Relaxed point defects in Sc2HfHgS6 (Imma)

Each is one defect in a periodic cell, named by the atoms that it adds and removes. Nearby atoms may have rearranged, and its site needn't be the most stable one. Unless it was free, the lattice is the bulk crystal's, which may come from another functional.

Sc in place of one S atom (Hf8Hg8S47Sc17, charge +5), loosely relaxed in r2SCAN:
80
Lattice="-7.5551 -7.5829 0 7.5551 -7.5829 0 -3.7776 -3.7914 16.044" pbc="T T T"
Sc -0.049 -7.498 0.02
Sc -0.056 -3.875 0.016
S 1.595 -13.27 0.072
Sc 0.203 -11.065 0.089
S -1.858 -5.688 0.057
S 1.737 -5.684 0.098
Sc 0.205 -0.311 0.08
Hf -2.08 -5.694 2.517
Hf 1.919 -5.686 2.546
S -0.154 -14.924 2.558
S -0.153 -11.627 2.559
S -3.905 -7.446 2.644
S -0.085 -7.378 2.587
S -0.088 -4.001 2.583
S -3.913 -3.945 2.643
S -3.793 -11.543 2.723
S 3.758 -7.414 2.729
Hf -5.64 -5.697 2.663
Hf -2.084 -13.27 3.048
Hg -0.175 -9.475 3.985
Hg -0.1 -1.91 3.97
S -2.13 -5.679 5.117
S -5.66 -5.699 5.154
S 1.864 -5.681 5.155
Sc 3.672 -11.386 5.251
Sc -3.992 -11.338 5.34
Sc -3.855 -7.588 5.262
Sc 3.554 -7.601 5.339
S -2.171 -13.273 5.407
S 1.904 -9.518 5.422
S 5.371 -9.459 5.401
S -2.189 -9.506 5.451
S -5.655 -9.431 5.472
Hg -0.157 -5.673 6.688
Hg 0.033 -13.299 6.841
S -3.894 -11.21 7.915
S 3.688 -11.226 7.879
Sc 5.572 -9.509 7.872
S 3.686 -7.773 7.936
S -3.89 -7.71 7.864
Sc 1.753 -9.495 7.979
Sc -1.992 -9.45 8.024
Sc -5.775 -9.465 8.054
S -7.675 -11.23 8.243
S -0.122 -11.237 8.208
S -0.101 -7.702 8.19
S -7.699 -7.752 8.271
Hg -3.798 -13.252 9.332
Hg -3.775 -5.707 9.331
S -1.759 -9.475 10.618
S 1.506 -9.478 10.595
S -5.904 -9.477 10.651
Sc 0.077 -15.045 10.805
Sc -7.479 -11.493 10.773
Sc -0.11 -11.435 10.788
Sc -0.111 -7.519 10.766
S -5.771 -13.343 10.97
S -1.814 -13.322 10.977
S 1.788 -13.196 10.967
S -1.814 -5.633 10.977
S -9.107 -9.48 11.105
Hg 3.651 -9.465 11.429
Hg -3.811 -9.483 11.965
S 0.031 -11.478 13.401
S 0.032 -7.478 13.396
S 0.03 -14.987 13.483
S -7.521 -11.555 13.475
S -3.825 -11.576 13.461
S -3.826 -7.382 13.455
S -3.631 -15.068 13.564
Hf -5.633 -13.41 13.572
Hf -1.804 -13.116 13.561
Hf 1.923 -13.129 13.57
Hf -1.802 -5.843 13.561
S -3.629 -3.885 13.557
Sc -8.967 -9.491 13.701
S -5.53 -13.319 15.994
S -1.908 -13.115 16.021
S -1.907 -5.848 16.022
S -5.532 -5.635 15.993

Sc in place of one S atom (Hf8Hg8S47Sc17, charge -1), loosely relaxed in r2SCAN:
80
Lattice="-7.5551 -7.5829 0 7.5551 -7.5829 0 -3.7776 -3.7914 16.044" pbc="T T T"
S 1.871 -9.428 0.017
S 1.692 -5.7 0.014
S -1.686 -13.244 0.058
Sc 0.257 -11.456 0.107
Sc -0.022 -7.646 0.056
S -1.83 -5.762 0.082
S 1.7 -1.985 0.073
S -1.602 -9.702 0.24
S -5.674 -5.811 0.157
Hf -2.006 -13.222 2.449
Hf 1.918 -5.59 2.407
S 3.699 -7.347 2.541
Hf -2.043 -5.721 2.49
S -0.105 -3.984 2.501
S -0.073 -14.965 2.589
S -3.811 -11.455 2.645
S -0.021 -7.346 2.635
Hf -5.596 -5.791 2.575
S -3.845 -3.976 2.646
S 0.04 -11.627 2.672
S -3.798 -7.513 2.759
Hg -7.459 -9.535 3.94
Hg -0.091 -9.48 4.025
S 5.311 -9.318 4.936
S 1.91 -5.543 5.045
S -2.116 -13.215 5.092
Sc 3.567 -7.436 5.076
S -2.108 -5.626 5.123
Sc -3.831 -11.317 5.235
Sc 3.698 -11.318 5.203
S -5.562 -5.644 5.204
Sc -3.812 -7.521 5.357
S -5.56 -9.405 5.479
S -2.1 -9.44 5.506
S 1.967 -9.422 5.452
Hg -0.074 -5.845 6.6
Hg -0.107 -13.099 6.653
Sc -1.915 -16.67 7.314
S -0.259 -3.468 7.585
S 3.696 -7.52 7.69
S 3.937 -10.871 7.797
S -3.909 -11.153 7.896
S -3.923 -7.808 7.919
Sc -5.858 -9.449 8.066
Sc -1.941 -9.424 8.129
Sc 1.883 -9.351 8.077
S -0.104 -15.115 8.169
S -0.01 -11.128 8.193
S -0.04 -7.623 8.274
Hg -3.728 -13.179 9.332
Hg -3.526 -5.728 9.464
Sc -1.706 -3.625 9.661
S -7.263 -9.724 10.334
S 1.819 -9.47 10.616
S -1.671 -9.362 10.66
Sc 0.042 -11.254 10.845
Sc -0.09 -14.878 10.854
S 1.712 -13.229 10.886
Sc 0.14 -7.609 10.934
S -1.806 -13.111 10.979
S -5.443 -13.597 11.201
S -1.026 -5.289 11.238
Hg -2.958 -16.756 11.324
Hg -4.215 -9.597 11.455
Sc -6.379 -11.412 11.87
S 0.032 -14.977 13.36
S 0.03 -11.476 13.419
S -3.73 -7.367 13.377
Hf 1.919 -13.185 13.481
S -0.031 -7.609 13.506
S -3.648 -3.967 13.453
S -3.55 -15.161 13.603
Hf -1.788 -13.224 13.635
S -3.916 -11.748 13.576
Hf -1.781 -5.722 13.717
Hf -5.6 -13.721 13.907
S -7.309 -11.781 14.065
Sc -3.893 -7.618 15.927
S -5.578 -5.681 15.931
Sc -3.781 -3.827 16.021

Sc in place of one S atom (Hf8Hg8S47Sc17, charge +2, atomic moments summing to 0.7 μB), loosely relaxed in r2SCAN:
80
Lattice="-7.5551 -7.5829 0 7.5551 -7.5829 0 -3.7776 -3.7914 16.044" pbc="T T T"
Sc -0.002 -15.091 0.009
Sc 0.002 -7.564 0.008
Sc 0.004 -3.781 0.002
S 1.789 -13.252 0.052
S -1.766 -13.238 0.062
S -1.77 -5.66 0.064
S 1.759 -5.661 0.06
Hf -2.003 -13.233 2.486
Hf -5.59 -5.67 2.481
Hf -1.975 -5.691 2.483
Hf 1.971 -5.676 2.486
S -0.013 -14.937 2.572
S 0.001 -11.561 2.573
S -3.787 -7.437 2.607
S -0.009 -7.378 2.594
S -0.016 -3.984 2.576
S -3.799 -11.495 2.662
S 3.763 -7.427 2.66
S -3.784 -3.914 2.664
Hg -7.519 -9.463 3.96
Hg 0.029 -9.485 4.03
S -2.038 -13.287 5.127
Sc -3.784 -7.612 5.139
S -5.536 -5.709 5.139
S 1.995 -5.687 5.135
Sc -3.787 -11.4 5.242
Sc 3.736 -7.563 5.227
S -2.054 -5.692 5.153
Sc -3.814 -3.841 5.167
S -5.53 -9.5 5.449
S -2.053 -9.505 5.421
S 5.471 -9.506 5.376
S 2.056 -9.516 5.516
Hg -0.034 -13.249 6.656
Hg -0.005 -5.668 6.679
S -3.819 -7.885 7.739
Sc 5.677 -9.403 7.82
S -3.809 -11.235 7.863
S 3.788 -7.726 7.871
Sc -5.75 -9.553 8.022
Sc -1.86 -9.548 7.994
Sc 1.855 -9.421 8.081
S 0.034 -11.241 8.221
S 3.824 -11.127 8.203
S -7.595 -7.713 8.241
S -0.029 -7.695 8.23
S -7.671 -11.212 8.29
Hg -3.407 -5.987 9.032
Hg -3.676 -13.254 9.326
S -5.871 -9.414 10.629
S -1.745 -9.405 10.61
S 1.842 -9.467 10.727
Sc 0.225 -14.918 10.775
Sc -0.058 -11.284 10.827
Sc 0.031 -7.575 10.817
S -5.753 -13.301 10.895
S -1.694 -13.267 10.906
S 1.898 -13.095 10.879
Sc -7.362 -11.443 10.868
Sc 3.597 -11.26 10.864
S -1.796 -5.466 10.942
Hg -2.206 -16.603 11.647
Hg -3.787 -9.44 12.103
S 0.064 -14.974 13.325
S -3.716 -14.979 13.413
S -7.495 -11.507 13.391
S -0.012 -11.461 13.397
S -0.034 -7.423 13.372
S -3.778 -7.298 13.448
S -3.764 -3.868 13.386
S -3.775 -11.562 13.452
Hf -5.689 -13.327 13.559
Hf -1.815 -13.235 13.586
Hf 1.813 -13.17 13.619
Hf -1.778 -5.647 13.613
Sc -3.751 -15.151 16.021
S -5.535 -13.274 15.964
S -1.986 -13.242 15.991
S -5.545 -5.628 15.996
S -2.015 -5.629 15.996

Hf in place of one S atom (Hf9Hg8S47Sc16, charge +2), loosely relaxed in r2SCAN:
80
Lattice="-7.5551 -7.5829 0 7.5551 -7.5829 0 -3.7776 -3.7914 16.044" pbc="T T T"
S 1.784 -13.272 0.031
S -1.774 -5.694 0.029
S 1.763 -5.685 0.03
S -1.739 -13.264 0.093
Sc -0.076 -11.289 0.098
Sc 7.474 -7.661 0.092
Hf -2.021 -13.261 2.52
S -0.025 -7.386 2.547
Hf -2.002 -5.699 2.473
Hf 1.964 -5.679 2.479
S -0.036 -3.996 2.528
S -0.001 -14.954 2.605
S 0.008 -11.583 2.615
S 3.751 -7.437 2.643
S -3.833 -3.951 2.644
S -3.797 -11.505 2.655
S -3.825 -7.445 2.654
Hf -5.578 -5.697 2.767
Hg -7.477 -9.535 3.987
Hg -0.003 -9.423 4.052
S -2.058 -13.282 5.124
S -2.034 -5.684 5.1
S 1.971 -5.667 5.105
Sc 3.697 -7.55 5.228
S -5.559 -5.704 5.214
Sc -3.804 -11.389 5.256
Sc 3.76 -11.387 5.254
S 5.456 -9.464 5.275
Sc -3.749 -7.596 5.275
S -2.065 -9.497 5.449
S -5.513 -9.469 5.471
S 2.037 -9.492 5.474
Hg -0.036 -5.711 6.685
Hg -0.135 -13.249 6.75
Sc 5.648 -9.481 7.728
S -3.812 -11.206 7.869
S 3.795 -11.212 7.867
S -3.814 -7.755 7.868
S 3.795 -7.745 7.867
Sc -1.894 -9.478 8.047
Sc -5.709 -9.488 8.052
Sc 1.868 -9.47 8.082
S -7.644 -11.219 8.202
S -0.003 -11.232 8.221
S -7.642 -7.753 8.214
S -0.01 -7.712 8.212
Hg -3.681 -13.24 9.303
Hg -3.681 -5.72 9.303
S -5.989 -9.48 10.634
S -1.687 -9.477 10.636
Sc 0.063 -15.021 10.731
Sc -7.489 -11.522 10.718
S 1.858 -9.477 10.665
Hg -2.884 -17.049 10.807
Sc 0.053 -11.325 10.803
Sc 0.055 -7.628 10.795
S -5.758 -13.274 10.929
S -1.734 -13.281 10.937
S 1.793 -13.265 10.927
S -1.733 -5.675 10.932
Hg -3.83 -9.481 11.968
S -0.141 -15.232 13.328
S -7.699 -11.304 13.321
S -3.77 -11.657 13.411
S 0.007 -11.551 13.416
S 0.009 -7.403 13.411
S -3.772 -7.297 13.399
S -3.692 -15.187 13.457
Hf -5.54 -13.481 13.5
Hf 2.014 -13.055 13.495
S -3.691 -3.767 13.455
Hf -1.809 -13.257 13.56
Hf -1.807 -5.699 13.553
Hf -9.389 -9.475 13.689
S -5.588 -13.254 15.91
S -5.591 -5.7 15.904
S -2.007 -13.296 15.991
Sc -3.762 -11.358 16.019
Sc -3.77 -7.603 16.001
S -2.014 -5.661 15.985

Hf in place of one S atom (Hf9Hg8S47Sc16, charge +4), loosely relaxed in r2SCAN:
80
Lattice="-7.5551 -7.5829 0 7.5551 -7.5829 0 -3.7776 -3.7914 16.044" pbc="T T T"
S 1.807 -13.274 0.043
S -1.796 -5.697 0.039
S 1.745 -5.684 0.033
S -1.726 -13.267 0.091
Sc -0.068 -11.298 0.116
Sc -0.072 -0.072 0.106
Hf -2.03 -13.259 2.518
Hf -2.017 -5.7 2.483
Hf 1.959 -5.675 2.479
S -0.048 -3.994 2.539
S -0.009 -14.958 2.614
S 0.002 -11.583 2.627
S -0.037 -7.387 2.557
S 3.741 -7.433 2.637
S -3.803 -11.505 2.654
S -3.833 -7.449 2.668
S -3.847 -3.954 2.659
Hf -5.581 -5.703 2.787
Hg -7.468 -9.537 3.979
Hg 0.008 -9.42 4.047
S -2.063 -13.289 5.127
S -2.039 -5.678 5.112
S 1.965 -5.663 5.112
Sc -3.805 -11.388 5.242
Sc 3.751 -11.386 5.248
Sc 3.685 -7.553 5.205
S -5.567 -5.708 5.241
S 5.451 -9.463 5.259
Sc -3.75 -7.596 5.271
S -2.066 -9.498 5.449
S -5.513 -9.469 5.477
S 2.033 -9.494 5.487
Hg -0.155 -13.238 6.726
Hg -0.039 -5.723 6.657
Sc 5.658 -9.475 7.696
S -3.814 -11.218 7.874
S 3.808 -11.208 7.881
S -3.815 -7.748 7.879
S 3.804 -7.742 7.87
Sc -5.704 -9.493 8.036
Sc -1.893 -9.483 8.028
Sc 1.874 -9.468 8.086
S -7.648 -11.221 8.206
S 0.002 -11.24 8.219
S -7.64 -7.746 8.218
S -0.01 -7.709 8.212
Hg -3.664 -13.248 9.294
Hg -3.657 -5.713 9.293
S -5.987 -9.477 10.646
S -1.699 -9.476 10.644
Sc 0.073 -14.988 10.717
Sc -7.48 -11.546 10.703
S 1.836 -9.476 10.664
Hg -2.839 -17.043 10.791
Sc 0.068 -11.325 10.789
Sc 0.071 -7.627 10.782
S -5.737 -13.28 10.929
S -1.744 -13.255 10.943
S 1.818 -13.254 10.922
S -1.74 -5.697 10.939
Hg -3.828 -9.482 11.911
S -0.172 -15.204 13.329
S -7.724 -11.334 13.32
S -3.805 -11.621 13.414
S 0.027 -11.544 13.402
S 0.028 -7.407 13.402
S -3.806 -7.331 13.403
S -3.665 -15.181 13.464
Hf -5.531 -13.505 13.512
Hf 2.02 -13.034 13.502
S -3.669 -3.776 13.458
Hf -1.793 -13.202 13.575
Hf -1.792 -5.752 13.573
Hf -9.362 -9.479 13.709
S -5.585 -13.269 15.899
S -5.59 -5.685 15.887
S -2.015 -13.279 15.982
Sc -3.782 -11.344 16.037
Sc -3.796 -7.62 16.021
S -2.024 -5.683 15.978

Hf in place of one S atom (Hf9Hg8S47Sc16, charge +6), relaxed in r2SCAN:
80
Lattice="-7.5551 -7.5829 0 7.5551 -7.5829 0 -3.7776 -3.7914 16.044" pbc="T T T"
S -1.729 -9.536 0.047
Sc 0.072 -3.882 0
Hf -3.782 -3.849 0.036
S 1.706 -1.956 0.013
Sc -0.012 -0.112 0.019
S -1.716 -13.384 0.092
Sc -0.071 -11.444 0.065
Sc 0.032 -7.72 0.086
S 1.722 -5.807 0.106
S -1.934 -5.65 0.116
S -5.623 -5.647 0.144
Hf -1.958 -13.368 2.525
Hf 2.058 -5.795 2.548
S 0.063 -15.059 2.602
S 0.006 -7.458 2.647
Hf -1.898 -5.796 2.64
S 0.056 -4.078 2.589
S -3.758 -3.943 2.614
S 0.02 -11.671 2.654
S -3.725 -11.609 2.725
S 3.803 -7.547 2.711
Hf -5.581 -5.785 2.688
S -3.735 -7.481 2.808
Hg -0.492 -2.028 3.757
Hg -0.109 -9.596 4.123
S -1.915 -13.469 5.158
S -5.51 -5.737 5.22
S 2.031 -5.689 5.156
S -1.919 -5.558 5.187
Sc -3.56 -11.673 5.286
Sc 3.724 -7.651 5.332
Sc 3.739 -11.361 5.438
S -2.227 -9.518 5.439
Sc -3.561 -7.364 5.358
S 1.996 -9.528 5.483
S 5.493 -9.507 5.572
Hg 0.011 -13.338 6.841
Hg 0.184 -5.748 6.865
S -3.886 -11.288 7.822
S -3.923 -7.832 7.847
S 3.755 -7.785 7.918
S 3.734 -11.296 7.954
Sc -1.957 -9.545 8.041
Sc 1.84 -9.514 8.092
S -0.061 -11.281 8.205
S -0.082 -7.788 8.242
Sc -1.923 -1.97 8.184
S -7.568 -11.291 8.304
S -7.536 -7.843 8.26
Sc -5.695 -9.598 8.453
Hg -3.951 -13.323 9.368
Hg -3.757 -5.822 9.383
S -1.764 -9.563 10.609
S -9.314 -9.554 10.73
S 1.65 -9.565 10.656
Sc -0.078 -15.236 10.807
Sc -0.054 -11.461 10.794
S -1.832 -13.365 10.943
S 1.71 -13.374 10.94
Sc -7.629 -11.493 10.932
S -5.907 -9.555 10.887
Sc -0.045 -7.649 10.871
S -5.833 -13.342 11.028
S -1.827 -5.776 10.997
Hg 3.675 -9.476 12.045
Hg -3.694 -9.543 12.11
Hf -1.878 -13.269 13.449
Hf 1.814 -13.254 13.441
S -0.036 -11.589 13.397
S -0.033 -15.131 13.541
S -3.79 -15.034 13.548
S -7.596 -11.613 13.506
S -0.037 -7.542 13.478
S -3.831 -7.444 13.503
S -3.814 -4.045 13.529
Hf -5.817 -13.376 13.628
S -3.805 -11.638 13.581
Hf -1.81 -5.791 13.592
S -1.872 -13.44 16.038
S -5.695 -5.859 16.028

Hf in place of one S atom (Hf9Hg8S47Sc16, charge +3, atomic moments summing to 0.6 μB), loosely relaxed in r2SCAN:
80
Lattice="-7.5551 -7.5829 0 7.5551 -7.5829 0 -3.7776 -3.7914 16.044" pbc="T T T"
S 1.791 -13.274 0.035
S -1.789 -5.696 0.034
S 1.755 -5.684 0.034
S -1.735 -13.266 0.09
Sc -0.074 -11.292 0.107
Sc -0.08 -0.079 0.097
Hf -2.028 -13.26 2.516
Hf -2.007 -5.699 2.476
Hf 1.96 -5.676 2.48
S -0.042 -3.993 2.532
S -0.009 -14.957 2.607
S 0 -11.583 2.62
S -0.031 -7.387 2.553
S 3.743 -7.436 2.639
S -3.802 -11.504 2.653
S -3.83 -7.443 2.661
S -3.841 -3.956 2.651
Hf -5.586 -5.701 2.775
Hg -7.472 -9.535 3.98
Hg 0.002 -9.423 4.048
S -2.061 -13.285 5.123
S -2.036 -5.682 5.103
S 1.966 -5.664 5.109
Sc -3.806 -11.389 5.248
Sc 3.69 -7.55 5.216
S -5.565 -5.706 5.225
Sc 3.755 -11.388 5.251
S 5.452 -9.463 5.26
Sc -3.751 -7.596 5.275
S -2.066 -9.498 5.447
S -5.514 -9.469 5.475
S 2.035 -9.493 5.481
Hg -0.151 -13.244 6.738
Hg -0.039 -5.716 6.671
Sc 5.654 -9.477 7.704
S -3.812 -11.212 7.871
S 3.804 -11.211 7.874
S -3.814 -7.75 7.874
S 3.802 -7.741 7.868
Sc -5.706 -9.49 8.047
Sc -1.891 -9.48 8.036
Sc 1.874 -9.468 8.087
S -7.646 -11.22 8.203
S 0.002 -11.237 8.219
S -7.64 -7.749 8.215
S -0.008 -7.71 8.211
Hg -3.669 -13.242 9.3
Hg -3.666 -5.716 9.301
S -5.988 -9.479 10.642
S -1.692 -9.476 10.639
Sc 0.07 -15.004 10.726
Sc -7.481 -11.537 10.712
S 1.847 -9.476 10.665
Hg -2.854 -17.041 10.797
Sc 0.063 -11.324 10.797
Sc 0.064 -7.629 10.79
S -5.743 -13.28 10.929
S -1.738 -13.269 10.94
S 1.808 -13.259 10.926
S -1.736 -5.686 10.936
Hg -3.827 -9.483 11.936
S -0.148 -15.21 13.33
S -7.706 -11.326 13.322
S -3.783 -11.636 13.415
S 0.018 -11.554 13.411
S 0.018 -7.399 13.408
S -3.784 -7.319 13.402
S -3.679 -15.187 13.465
Hf -5.536 -13.486 13.506
Hf 2.022 -13.051 13.502
S -3.678 -3.766 13.459
Hf -1.806 -13.234 13.569
Hf -1.805 -5.721 13.564
Hf -9.373 -9.475 13.699
S -5.587 -13.259 15.906
S -5.593 -5.697 15.901
S -2.014 -13.285 15.989
Sc -3.774 -11.349 16.028
Sc -3.785 -7.615 16.008
S -2.022 -5.675 15.985

Hf in place of one Sc atom (Hf17Hg16S96Sc31, charge +1), relaxed in r2SCAN:
160
Lattice="0 15.1657 0 15.1103 7.5829 0 3.7776 -3.7914 -16.044" pbc="T T T"
S 5.523 -1.945 -15.993
S 17.141 5.638 -15.993
S 5.544 5.697 -15.98
S 9.567 5.689 -15.976
S 13.101 5.686 -15.978
Sc 3.778 7.554 -16.032
S 9.564 13.27 -15.977
S 13.098 13.271 -15.976
S 17.12 13.28 -15.979
Hf 9.346 5.687 -13.553
Hf 13.305 5.681 -13.558
Hf 9.358 13.265 -13.557
Hf 13.317 13.27 -13.554
S 3.776 -0.225 -13.469
S 3.775 3.992 -13.46
S 11.332 3.992 -13.456
Hf 5.769 5.682 -13.546
Hf 16.872 5.688 -13.525
S 3.777 7.378 -13.461
S 11.336 7.378 -13.456
S 3.775 11.542 -13.488
S 11.329 11.575 -13.456
Hf 5.79 13.271 -13.525
Hf 16.894 13.266 -13.546
S 11.328 14.962 -13.455
S 7.547 -0.142 -13.388
S 7.554 3.929 -13.382
S 15.107 3.924 -13.381
S 7.552 7.442 -13.376
S 15.115 7.441 -13.389
S 7.556 11.507 -13.381
S 15.11 11.513 -13.381
S 15.109 15.025 -13.377
Hg 3.777 1.891 -12.036
Hg 11.33 1.894 -12.029
Hg 3.776 9.441 -12.003
Hg 11.332 9.477 -12.03
S 5.788 5.685 -10.922
S 9.314 5.683 -10.92
S 13.348 5.689 -10.923
S 16.88 5.677 -10.931
S 5.782 13.258 -10.932
S 9.313 13.271 -10.922
S 13.346 13.267 -10.92
S 16.873 13.27 -10.921
Sc 7.554 -0.015 -10.784
Sc 7.552 3.805 -10.793
Sc 15.099 3.803 -10.791
Sc 7.553 7.561 -10.788
Sc 15.106 7.568 -10.787
Sc 7.563 11.384 -10.789
Sc 15.11 11.39 -10.794
Sc 15.105 15.144 -10.79
S 5.833 1.89 -10.606
S 9.27 1.891 -10.604
S 5.838 9.482 -10.601
S 9.273 9.474 -10.603
S 13.393 9.476 -10.606
S 16.829 9.472 -10.608
S 13.389 17.061 -10.601
S 16.823 17.063 -10.602
Hg 3.775 5.69 -9.363
Hg 11.326 5.69 -9.368
Hg 3.776 13.273 -9.353
Hg 11.332 13.274 -9.365
S 7.555 3.652 -8.185
S 7.555 7.723 -8.179
S 15.113 7.721 -8.184
S 7.554 11.236 -8.185
S 15.111 11.234 -8.184
S 7.553 15.303 -8.182
S 15.11 15.305 -8.181
S 15.111 18.819 -8.185
Sc 1.89 1.9 -8.025
Sc 5.667 1.899 -8.024
Sc 9.444 1.896 -8.022
Sc 1.887 9.476 -8.018
Sc 5.667 9.478 -8.019
Sc 9.444 9.479 -8.022
Sc 13.221 9.481 -8.025
Sc 13.221 17.06 -8.02
S 3.777 0.14 -7.858
S 3.778 3.653 -7.862
S 11.335 3.656 -7.862
S 3.777 7.725 -7.859
S 11.334 7.722 -7.858
S 3.775 11.238 -7.859
S 11.333 11.236 -7.864
S 11.333 15.307 -7.859
Hg 7.556 5.685 -6.678
Hg 15.112 5.685 -6.69
Hg 7.561 13.268 -6.676
Hg 15.113 13.269 -6.68
S 2.064 1.896 -5.442
S 5.499 1.898 -5.442
S 2.059 9.487 -5.436
S 5.495 9.482 -5.438
S 9.615 9.485 -5.441
S 13.05 9.477 -5.442
S 9.618 17.068 -5.439
S 13.055 17.068 -5.437
Sc 3.783 3.814 -5.254
Sc 11.325 7.574 -5.254
Sc 3.782 11.391 -5.256
Sc 11.335 11.398 -5.255
Sc 3.788 15.156 -5.252
Sc 11.336 15.153 -5.25
Sc 11.334 18.974 -5.26
Sc 3.778 7.569 -5.25
S 2.015 5.689 -5.122
S 5.542 5.692 -5.123
S 9.575 5.688 -5.121
S 13.106 5.7 -5.112
S 2.008 13.282 -5.112
S 5.54 13.27 -5.12
S 9.574 13.275 -5.124
S 13.1 13.273 -5.121
Hg 7.557 9.481 -4.014
Hg 15.112 9.517 -4.04
Hg 7.558 17.065 -4.014
Hg 15.111 17.069 -4.007
S 3.778 3.934 -2.666
S 3.778 7.446 -2.662
S 11.332 7.452 -2.662
S 3.774 11.517 -2.654
S 11.336 11.517 -2.667
S 3.781 15.035 -2.662
S 11.334 15.029 -2.662
S 11.341 19.1 -2.656
S 7.56 3.997 -2.588
S 7.559 7.384 -2.587
S 15.113 7.416 -2.555
S 7.552 11.58 -2.588
S 15.111 11.581 -2.583
S 7.556 14.967 -2.587
S 15.113 14.966 -2.584
S 15.111 19.184 -2.575
Hf 1.994 5.693 -2.497
Hf 5.571 5.688 -2.49
Hf 9.53 5.694 -2.486
Hf 13.097 5.688 -2.518
Hf 2.016 13.271 -2.518
Hf 5.583 13.277 -2.485
Hf 9.542 13.271 -2.49
Hf 13.119 13.276 -2.497
S 1.767 5.679 -0.064
S 5.79 5.687 -0.067
S 9.324 5.689 -0.066
S 1.746 13.321 -0.05
S 5.788 13.272 -0.065
S 9.322 13.27 -0.067
S 13.344 13.262 -0.064
S 13.365 20.905 -0.05
Hf 0 0.002 0.001
Sc 7.555 3.792 0
Sc 0 7.584 0
Sc 7.552 7.583 0
Sc 7.556 11.375 0
Sc 15.11 11.406 -0.012
Sc 7.558 15.167 0.001
